Relaxed crystal structures

CoGa6O (R-3m), relaxed in r2SCAN:
{"group": "R-3m", "cell": {"a": 3.896, "c": 32.978}, "sites": [["Co", "3a", 0, 0, 0], ["Ga", "6c", 0, 0, 0.0725], ["Ga", "6c", 0, 0, 0.3094], ["Ga", "6c", 0, 0, 0.4467], ["O", "3b", 0, 0, 0.5]]}

CoGa6O (P-4), relaxed in r2SCAN:
{"group": "P-4", "cell": {"a": 6.153, "c": 26.629}, "sites": [["Ga", "4h", 0.2472, 0.2523, -0.0002], ["O", "4h", -0.0019, 0.2348, 0.0392], ["O", "4h", 0.4968, 0.2643, 0.0389], ["Ga", "2e", 0, 0, 0.094], ["Ga", "2f", 0.5, 0.5, 0.0934], ["Ga", "4h", 0.1638, 0.6288, 0.1497], ["Ga", "4h", 0.3383, 0.1276, 0.1507], ["Ga", "2e", 0, 0, 0.2054], ["Ga", "2f", 0.5, 0.5, 0.2051], ["Ga", "4h", 0.1445, 0.6394, 0.2576], ["Ga", "4h", 0.3452, 0.1524, 0.2573], ["Co", "4h", 0.3474, 0.8476, 0.3201], ["Ga", "2e", 0, 0, 0.3125], ["Ga", "2f", 0.5, 0.5, 0.3134], ["Ga", "4h", 0.1541, 0.6558, 0.3816], ["Ga", "4h", 0.3413, 0.1578, 0.3756], ["Co", "4h", 0.1567, 0.3437, 0.4399], ["Ga", "2e", 0, 0, 0.4385], ["Ga", "2f", 0.5, 0.5, 0.4381], ["Ga", "4h", 0.3454, 0.1552, 0.503]]}

CoGa6O (P2), relaxed in r2SCAN:
{"group": "P112", "cell": {"a": 6.231, "b": 6.235, "c": 25.089, "gamma": 89.69}, "sites": [["Ga", "2e", 0.2493, 0.2506, 0.0003], ["Ga", "2e", 0.2506, 0.7501, 0], ["O", "2e", -0.0009, 0.2313, 0.0411], ["O", "2e", 0.4998, 0.2692, 0.041], ["O", "2e", 0.2306, 0.0009, 0.9594], ["O", "2e", 0.2684, 0.4997, 0.9592], ["Ga", "1a", 0, 0, 0.0977], ["Ga", "1d", 0.5, 0.5, 0.0977], ["Ga", "2e", 0.1469, 0.6364, 0.1557], ["Ga", "2e", 0.3521, 0.1368, 0.1555], ["Co", "1a", 0, 0, 0.1899], ["Co", "1d", 0.5, 0.5, 0.1898], ["Ga", "2e", 0.1556, 0.3416, 0.2333], ["Ga", "2e", 0.3449, 0.8421, 0.2332], ["Ga", "1a", 0, 0, 0.2852], ["Ga", "1d", 0.5, 0.5, 0.2852], ["Ga", "2e", 0.1573, 0.3427, 0.3398], ["Ga", "2e", 0.3416, 0.8418, 0.34], ["Co", "1a", 0, 0, 0.3788], ["Co", "1d", 0.5, 0.5, 0.3788], ["Ga", "2e", 0.1482, 0.6481, 0.4193], ["Ga", "2e", 0.3512, 0.149, 0.4185], ["Ga", "1a", 0, 0, 0.4732], ["Ga", "1d", 0.5, 0.5, 0.4733], ["Ga", "2e", 0.1424, 0.6453, 0.5313], ["Ga", "2e", 0.3402, 0.1586, 0.529], ["Co", "2e", 0.356, 0.8554, 0.5942], ["Ga", "1a", 0, 0, 0.5957], ["Ga", "1d", 0.5, 0.5, 0.5941], ["Ga", "2e", 0.1427, 0.6432, 0.6564], ["Ga", "2e", 0.3405, 0.1603, 0.658], ["Ga", "1a", 0, 0, 0.7143], ["Ga", "1d", 0.5, 0.5, 0.7139], ["Ga", "2e", 0.1577, 0.6554, 0.7657], ["Ga", "2e", 0.3475, 0.1493, 0.7662], ["Co", "1a", 0, 0, 0.8112], ["Co", "1d", 0.5, 0.5, 0.8102], ["Ga", "2e", 0.1402, 0.3525, 0.8425], ["Ga", "2e", 0.3606, 0.8498, 0.8451], ["Ga", "1a", 0, 0, 0.9027], ["Ga", "1d", 0.5, 0.5, 0.9025]]}

CoGa5 (I4/mcm), relaxed in r2SCAN:
{"group": "I4/mcm", "cell": {"a": 6.362, "c": 9.232}, "sites": [["Co", "4a", 0, 0, 0.25], ["Ga", "4c", 0, 0, 0], ["Ga", "16l", 0.1546, 0.6546, 0.1449]]}

CoGa6O (P21), relaxed in r2SCAN:
{"group": "P2_1", "cell": {"a": 6.204, "b": 6.233, "c": 26.959, "beta": 88.92}, "sites": [["Ga", "2a", 0.3129, 0.4053, -0.0083], ["Ga", "2a", 0.3149, 0.9, -0.0095], ["O", "2a", 0.1548, 0.4068, 0.0532], ["O", "2a", 0.1567, 0.8989, 0.0516], ["O", "2a", 0.7855, 0.1514, 0.0427], ["O", "2a", 0.7822, 0.6536, 0.0391], ["Ga", "2a", 0.0404, 0.1514, 0.0807], ["Ga", "2a", 0.0255, 0.6547, 0.0801], ["Ga", "2a", 0.9216, 0.6781, 0.1672], ["Ga", "2a", 0.2877, 0.1211, 0.1574], ["Ga", "2a", 0.5988, 0.3954, 0.1626], ["Ga", "2a", 0.521, 0.8103, 0.1769], ["Ga", "2a", 0.8645, 0.0976, 0.1785], ["Ga", "2a", 0.2477, 0.4939, 0.2114], ["Ga", "2a", 0.8877, 0.6407, 0.2668], ["Ga", "2a", 0.6304, 0.3343, 0.2619], ["Ga", "2a", 0.1065, 0.144, 0.2606], ["Ga", "2a", 0.4282, 0.849, 0.2681], ["Co", "2a", 0.1065, 0.8463, 0.3231], ["Co", "2a", 0.4144, 0.1508, 0.3261], ["Ga", "2a", 0.7647, 0.0054, 0.3164], ["Ga", "2a", 0.2579, 0.4928, 0.3133], ["Ga", "2a", 0.9185, 0.6523, 0.385], ["Ga", "2a", 0.6032, 0.3463, 0.3845], ["Ga", "2a", 0.1003, 0.1597, 0.3782], ["Ga", "2a", 0.4103, 0.838, 0.3787], ["Co", "2a", 0.9109, 0.3406, 0.4419], ["Co", "2a", 0.5975, 0.655, 0.4405], ["Ga", "2a", 0.7536, -0.0019, 0.4383], ["Ga", "2a", 0.2548, 0.4975, 0.44], ["Ga", "2a", 0.9016, 0.6511, 0.4974], ["Ga", "2a", 0.5949, 0.3433, 0.497]]}

CoGa6O (P-1), relaxed in r2SCAN:
{"group": "P-1", "cell": {"a": 6.245, "b": 6.171, "c": 26.788, "alpha": 86.5, "beta": 85.19, "gamma": 91.32}, "sites": [["Ga", "2i", 0.3186, 0.2562, -0.0095], ["Ga", "2i", 0.3171, 0.7553, -0.0086], ["O", "2i", 0.143, 0.2435, 0.052], ["O", "2i", 0.1434, 0.7377, 0.0538], ["O", "2i", 0.7739, 0.989, 0.0417], ["O", "2i", 0.7688, 0.4865, 0.0422], ["Ga", "2i", 0.0125, 0.9812, 0.0806], ["Ga", "2i", 0.0059, 0.4784, 0.0818], ["Ga", "2i", 0.3075, 0.611, 0.1893], ["Ga", "2i", 0.6835, 0.7838, 0.1698], ["Ga", "2i", 0.9326, 0.4166, 0.174], ["Ga", "2i", 0.4432, 0.2032, 0.1933], ["Ga", "2i", 0.0696, 1.0043, 0.1702], ["Co", "2i", 0.9582, 0.7018, 0.2347], ["Co", "2i", 0.4369, 0.1836, 0.2893], ["Ga", "2i", 0.6139, 0.5222, 0.2568], ["Ga", "2i", 0.7748, 0.054, 0.2469], ["Ga", "2i", 0.2495, 0.896, 0.2612], ["Ga", "2i", 0.0973, 0.3525, 0.2719], ["Ga", "2i", 0.1872, 0.0801, 0.3666], ["Ga", "2i", 0.5253, 0.86, 0.3409], ["Ga", "2i", 0.7737, 0.2194, 0.339], ["Ga", "2i", 0.3928, 0.4536, 0.3495], ["Ga", "2i", 0.918, 0.6914, 0.323], ["Co", "2i", 0.8435, 0.8953, 0.3954], ["Co", "2i", 0.3211, 0.3638, 0.4409], ["Ga", "2i", 0.4893, 0.0195, 0.4328], ["Ga", "2i", 0.6851, 0.5238, 0.4112], ["Ga", "2i", 0.1385, 0.6732, 0.4143], ["Ga", "2i", 0.9549, 0.2202, 0.4423], ["Ga", "2i", 0.366, 0.6617, 0.4971], ["Ga", "2i", 0.7958, 0.8229, 0.4831]]}

CoGa6O (P21/c), relaxed in r2SCAN:
{"group": "P2_1/c", "cell": {"a": 33.968, "b": 5.641, "c": 5.429, "beta": 94.25}, "sites": [["Co", "4e", 0.0418, 0.25, 0.0193], ["Co", "4e", 0.1228, 0.25, 0.0569], ["Ga", "4e", -0.0001, 0.4996, 0.25], ["Ga", "4e", 0.0826, 0.5268, 0.2882], ["Ga", "4e", 0.0825, 0.5272, 0.7882], ["Ga", "4e", 0.1647, 0.5024, 0.8263], ["Ga", "4e", 0.1653, 0, 0.8266], ["Ga", "4e", 0.2291, 0.7444, 0.8566], ["Ga", "4e", 0.2343, 0.2386, 0.8589], ["Ga", "4e", 0.2965, 0.7471, 0.1381], ["Ga", "4e", 0.3005, 0.2524, 0.1396], ["Ga", "4e", 0.3455, 0.5043, 0.9059], ["Ga", "4e", 0.4155, 0.5819, 0.9683], ["Ga", "4e", 0.4664, 0.077, 0.9957], ["O", "4e", 0.4322, 0.6368, 0.3094], ["O", "4e", 0.4501, 0.1381, 0.3249]]}
